Relaxed surfaces of Ca2PdAu (P4/mmm)

Miller indices refer to the conventional cell with roughly a = 3.6 Å, c = 7.1 Å. A slab's termination, or an adsorbate's site, needn't be the most stable one. Unless it was free, the lattice is the bulk crystal's, which may come from another functional.

A (102) slab (3 Au, 6 Ca and 3 Pd atoms), relaxed in RPBE:
12
Lattice="3.655 0 0 0 10.3261 0 0 0 20.2721" pbc="T T F"
Au 0 2.573 7.389
Ca 1.827 5.391 7.621
Ca 1.827 10.08 7.554
Pd 0 7.743 8.078
Ca 1.827 2.608 9.873
Pd 0 5.151 10.136
Au 0 10.314 10.136
Ca 1.827 7.695 10.399
Pd 0 2.56 12.194
Ca 1.827 0.223 12.718
Ca 1.827 4.912 12.651
Au 0 7.73 12.884

A (102) slab with H added as an adsorbate (6 Au, 12 Ca, 1 H and 6 Pd atoms), relaxed in RPBE with the first 16 atoms held:
25
Lattice="7.3099 0 0 0 10.3261 0 0 0 20.2721" pbc="T T F"
Au 0 2.573 6.139
Au 3.655 2.573 6.139
Ca 1.827 10.08 6.304
Ca 5.482 10.08 6.304
Ca 1.827 5.391 6.371
Ca 5.482 5.391 6.371
Pd 0 7.743 6.828
Pd 3.655 7.743 6.828
Ca 1.827 2.608 8.623
Ca 5.482 2.608 8.623
Pd 0 5.151 8.886
Pd 3.655 5.151 8.886
Au 0 10.314 8.886
Au 3.655 10.314 8.886
Ca 1.827 7.695 9.149
Ca 5.482 7.695 9.149
Pd 3.655 2.606 10.931
Pd 0 2.742 10.963
Ca 1.839 4.993 11.417
Ca 5.471 4.993 11.417
Ca 1.805 0.27 11.502
Ca 5.505 0.27 11.502
Au 0 7.782 11.604
Au 3.655 7.815 11.616
H 0 1.609 12.274

A (102) slab with H added as an adsorbate (6 Au, 12 Ca, 1 H and 6 Pd atoms), relaxed in RPBE with the first 16 atoms held:
25
Lattice="7.3099 0 0 0 10.3261 0 0 0 20.2721" pbc="T T F"
Au 0 2.573 6.139
Au 3.655 2.573 6.139
Ca 1.827 10.08 6.304
Ca 5.482 10.08 6.304
Ca 1.827 5.391 6.371
Ca 5.482 5.391 6.371
Pd 0 7.743 6.828
Pd 3.655 7.743 6.828
Ca 1.827 2.608 8.623
Ca 5.482 2.608 8.623
Pd 0 5.151 8.886
Pd 3.655 5.151 8.886
Au 0 10.314 8.886
Au 3.655 10.314 8.886
Ca 1.827 7.695 9.149
Ca 5.482 7.695 9.149
Pd 0.032 2.541 11.025
Pd 3.623 2.541 11.025
H 5.482 2.532 11.233
Ca 1.827 4.952 11.418
Ca 5.482 4.966 11.392
Ca 5.482 0.137 11.479
Ca 1.827 0.159 11.511
Au 3.676 7.726 11.624
Au 7.289 7.726 11.624

A (102) slab with CO added as an adsorbate (6 Au, 1 C, 12 Ca, 1 O and 6 Pd atoms), relaxed in RPBE with the first 16 atoms held:
26
Lattice="7.3099 0 0 0 10.3261 0 0 0 20.2721" pbc="T T F"
Au 0 2.573 6.139
Au 3.655 2.573 6.139
Ca 1.827 10.08 6.304
Ca 5.482 10.08 6.304
Ca 1.827 5.391 6.371
Ca 5.482 5.391 6.371
Pd 0 7.743 6.828
Pd 3.655 7.743 6.828
Ca 1.827 2.608 8.623
Ca 5.482 2.608 8.623
Pd 0 5.151 8.886
Pd 3.655 5.151 8.886
Au 0 10.314 8.886
Au 3.655 10.314 8.886
Ca 1.827 7.695 9.149
Ca 5.482 7.695 9.149
Pd 0.229 2.493 11.059
Pd 3.427 2.488 11.058
Ca 5.482 4.786 11.361
Ca 5.483 0.254 11.499
Ca 1.827 10.319 11.543
Ca 1.83 5.206 11.552
Au 3.792 7.729 11.634
Au 7.174 7.724 11.634
C 1.83 2.636 12.398
O 1.83 3.474 13.306

A (102) slab with CO added as an adsorbate (6 Au, 1 C, 12 Ca, 1 O and 6 Pd atoms), relaxed in RPBE with the first 16 atoms held:
26
Lattice="7.3099 0 0 0 10.3261 0 0 0 20.2721" pbc="T T F"
Au 0 2.573 6.139
Au 3.655 2.573 6.139
Ca 1.827 10.08 6.304
Ca 5.482 10.08 6.304
Ca 1.827 5.391 6.371
Ca 5.482 5.391 6.371
Pd 0 7.743 6.828
Pd 3.655 7.743 6.828
Ca 1.827 2.608 8.623
Ca 5.482 2.608 8.623
Pd 0 5.151 8.886
Pd 3.655 5.151 8.886
Au 0 10.314 8.886
Au 3.655 10.314 8.886
Ca 1.827 7.695 9.149
Ca 5.482 7.695 9.149
Pd 3.655 2.561 10.933
Pd 0.002 2.537 11.224
Ca 1.814 4.969 11.439
Ca 5.498 4.968 11.438
Ca 1.84 0.177 11.491
Ca 5.473 0.178 11.49
Au 3.655 7.737 11.62
Au 0.001 7.759 11.615
C 7.299 3.484 13.019
O 7.299 3.129 14.151

A (102) slab with CO added as an adsorbate (6 Au, 1 C, 12 Ca, 1 O and 6 Pd atoms), relaxed in RPBE with the first 16 atoms held:
26
Lattice="7.3099 0 0 0 10.3261 0 0 0 20.2721" pbc="T T F"
Au 0 2.573 6.139
Au 3.655 2.573 6.139
Ca 1.827 10.08 6.304
Ca 5.482 10.08 6.304
Ca 1.827 5.391 6.371
Ca 5.482 5.391 6.371
Pd 0 7.743 6.828
Pd 3.655 7.743 6.828
Ca 1.827 2.608 8.623
Ca 5.482 2.608 8.623
Pd 0 5.151 8.886
Pd 3.655 5.151 8.886
Au 0 10.314 8.886
Au 3.655 10.314 8.886
Ca 1.827 7.695 9.149
Ca 5.482 7.695 9.149
Pd 3.655 2.471 10.942
Pd 0 2.225 10.991
Ca 1.799 4.874 11.444
Ca 5.511 4.874 11.444
Ca 1.87 0.075 11.556
Ca 5.439 0.075 11.556
Au 3.655 7.626 11.619
Au 0 7.743 11.606
C 0 2.948 12.802
O 0 4.092 13.249
